Relaxed structures from a DFT study of OH adsorbed on bare monoclinic ZrO2(-111)

They can include metastable forms and reference structures, such as a clean host or a free molecule. Learned potentials proposed many of the starting structures, and made any amorphous part.

A slab (HO73Zr36, net moment 1 μB), relaxed in r2SCAN+rVV10 with the first 36 atoms held:
110
Lattice="11.9703 0 0 -4.9808 11.1149 0 0 0 26" pbc="T T F"
O 8.003 3.232 5
O 2.352 6.937 5
O -3.298 10.642 5
O 10.682 0.442 5.446
O 5.032 4.147 5.446
O -0.619 7.852 5.446
O 4.436 0.532 5.537
O -1.214 4.237 5.537
O 5.106 7.942 5.537
O 8.232 0.659 5.926
Zr 9.528 2.347 5.899
O 2.582 4.364 5.926
Zr 3.877 6.052 5.899
O -3.069 8.069 5.926
Zr -1.773 9.757 5.899
O 1.8 2.027 6.142
O 8.12 5.732 6.142
O 2.47 9.437 6.142
Zr 3.832 2.599 6.155
Zr -1.819 6.304 6.155
Zr 4.501 10.009 6.155
Zr 6.307 0.128 6.431
Zr 0.589 0.353 6.428
Zr 0.657 3.833 6.431
Zr 6.909 4.058 6.428
Zr 6.976 7.538 6.431
Zr 1.258 7.763 6.428
O 5.876 2.143 6.948
O 0.226 5.848 6.948
O 6.546 9.553 6.948
O -0.562 2.257 7.149
O 5.758 5.962 7.149
O 0.108 9.667 7.149
O 8.593 3.098 7.498
O 2.943 6.803 7.498
O -2.708 10.508 7.498
O 3.782 2.973 8.14
O -1.879 6.667 8.146
O 4.45 10.388 8.123
O 6.694 0.218 8.51
O 1.047 3.932 8.512
O 7.372 7.62 8.513
O 0.232 0.307 8.737
O 6.574 4.023 8.737
O 0.916 7.72 8.736
Zr 5.542 2.073 9.045
Zr -0.115 5.784 9.046
O 4.918 7.872 9.146
Zr 6.226 9.474 9.053
O 4.252 0.481 9.191
O -1.401 4.179 9.184
Zr -0.261 2.297 9.314
Zr 6.044 6.004 9.287
Zr 0.371 9.719 9.307
Zr 8.626 3.623 9.523
Zr 2.977 7.304 9.487
Zr -2.706 11.024 9.507
O 4.096 5.433 9.63
O -1.561 9.136 9.584
Zr 8.455 0.139 9.723
O 9.762 1.721 9.661
Zr 2.787 3.825 9.769
Zr -2.856 7.564 9.787
O 1.796 1.904 10.06
O 8.104 5.609 10.102
O 2.44 9.3 10.071
O 7.304 1.995 10.292
O 1.649 5.699 10.304
O -3.998 9.39 10.295
O 5.129 10.232 10.628
O 4.588 2.953 10.671
O -1.069 6.665 10.68
O -0.181 2.942 11.299
O 6.095 6.59 11.305
O 0.428 10.219 11.342
O 3.264 7.38 11.63
O -2.309 11.053 11.587
O 8.931 3.661 11.663
O 8.116 0.058 11.841
O 2.477 3.78 11.873
O -3.177 7.515 11.907
O 0.105 0.254 12.095
Zr 2.19 9.216 12.244
Zr 1.443 1.794 12.437
Zr 7.704 2.059 12.372
Zr 7.793 5.575 12.373
Zr 2.061 5.785 12.373
Zr -3.595 9.561 12.46
Zr 4.547 3.369 12.63
Zr 5.198 10.768 12.575
O 6.572 3.874 12.658
Zr -1.101 7.03 12.656
O 0.961 7.641 12.753
Zr -1.157 3.583 12.884
O 0.168 5.268 12.947
Zr 5.174 7.308 12.909
Zr -0.655 11.003 12.901
O 5.845 1.441 12.98
O 6.474 9.068 13.009
O 9.579 1.661 13.238
O 3.949 5.415 13.245
O -1.531 9.017 13.169
O 3.413 1.845 13.282
O 3.983 9.169 13.311
O -2.314 5.472 13.353
O 0.299 2.587 13.826
O 6.678 6.402 13.801
O 1.028 10.115 13.899
O -3.069 11.015 13.966
H 1.609 0.011 14.87

A slab (HO73Zr36, net moment 1 μB), relaxed in r2SCAN+rVV10 with the first 36 atoms held:
110
Lattice="11.9703 0 0 -4.9808 11.1149 0 0 0 26" pbc="T T F"
O 8.003 3.232 5
O 2.352 6.937 5
O -3.298 10.642 5
O 10.682 0.442 5.446
O 5.032 4.147 5.446
O -0.619 7.852 5.446
O 4.436 0.532 5.537
O -1.214 4.237 5.537
O 5.106 7.942 5.537
O 8.232 0.659 5.926
Zr 9.528 2.347 5.899
O 2.582 4.364 5.926
Zr 3.877 6.052 5.899
O -3.069 8.069 5.926
Zr -1.773 9.757 5.899
O 1.8 2.027 6.142
O 8.12 5.732 6.142
O 2.47 9.437 6.142
Zr 3.832 2.599 6.155
Zr -1.819 6.304 6.155
Zr 4.501 10.009 6.155
Zr 6.307 0.128 6.431
Zr 0.589 0.353 6.428
Zr 0.657 3.833 6.431
Zr 6.909 4.058 6.428
Zr 6.976 7.538 6.431
Zr 1.258 7.763 6.428
O 5.876 2.143 6.948
O 0.226 5.848 6.948
O 6.546 9.553 6.948
O -0.562 2.257 7.149
O 5.758 5.962 7.149
O 0.108 9.667 7.149
O 8.593 3.098 7.498
O 2.943 6.803 7.498
O -2.708 10.508 7.498
O 3.781 2.96 8.138
O -1.883 6.667 8.145
O 4.446 10.371 8.134
O 6.696 0.214 8.515
O 1.044 3.931 8.507
O 7.371 7.62 8.518
O 0.23 0.302 8.739
O 6.57 4.013 8.742
O 0.918 7.724 8.739
Zr 5.542 2.062 9.05
Zr -0.118 5.786 9.039
Zr 6.231 9.472 9.06
O 4.25 0.475 9.207
O -1.405 4.179 9.189
O 4.925 7.875 9.182
Zr -0.275 2.299 9.284
Zr 6.051 5.999 9.29
Zr 0.371 9.719 9.327
Zr 8.62 3.613 9.525
Zr 2.975 7.304 9.49
Zr -2.706 11.003 9.509
O 9.748 1.72 9.627
O 4.096 5.429 9.607
O -1.569 9.131 9.577
Zr 8.457 0.134 9.738
Zr 2.798 3.838 9.747
Zr -2.863 7.561 9.802
O 1.778 1.9 10.05
O 8.105 5.597 10.098
O 2.451 9.296 10.083
O 7.295 1.977 10.304
O 1.652 5.701 10.294
O -4.002 9.391 10.319
O 4.58 2.944 10.672
O -1.075 6.658 10.665
O 5.187 10.296 10.653
O -0.227 2.872 11.289
O 6.079 6.527 11.314
O 0.418 10.184 11.356
O 3.266 7.367 11.635
O -2.344 11.066 11.599
O 8.907 3.629 11.664
O 2.475 3.776 11.838
O 8.11 0.04 11.856
O -3.198 7.472 11.916
Zr 1.437 1.848 12.325
Zr 2.162 9.202 12.256
O 0.175 0.206 12.389
Zr 7.68 2.036 12.387
Zr 7.782 5.544 12.381
Zr 2.066 5.776 12.372
Zr -3.562 9.534 12.527
Zr 4.527 3.331 12.641
Zr -1.096 6.969 12.64
Zr 5.193 10.724 12.618
O 6.551 3.84 12.675
O 0.974 7.601 12.787
Zr -1.177 3.542 12.9
O 0.162 5.221 12.886
Zr 5.176 7.281 12.915
O 5.79 1.427 12.982
O -1.475 8.945 13.038
O 6.463 8.994 12.973
Zr -0.711 10.975 12.96
O 9.565 1.646 13.258
O 3.328 1.827 13.307
O 3.934 5.372 13.251
O 3.974 9.156 13.328
O -2.318 5.42 13.362
O 0.336 2.599 13.789
O 6.67 6.361 13.81
O 1.011 10.105 13.911
O -2.716 10.63 14.195
H 1.831 0.243 14.654
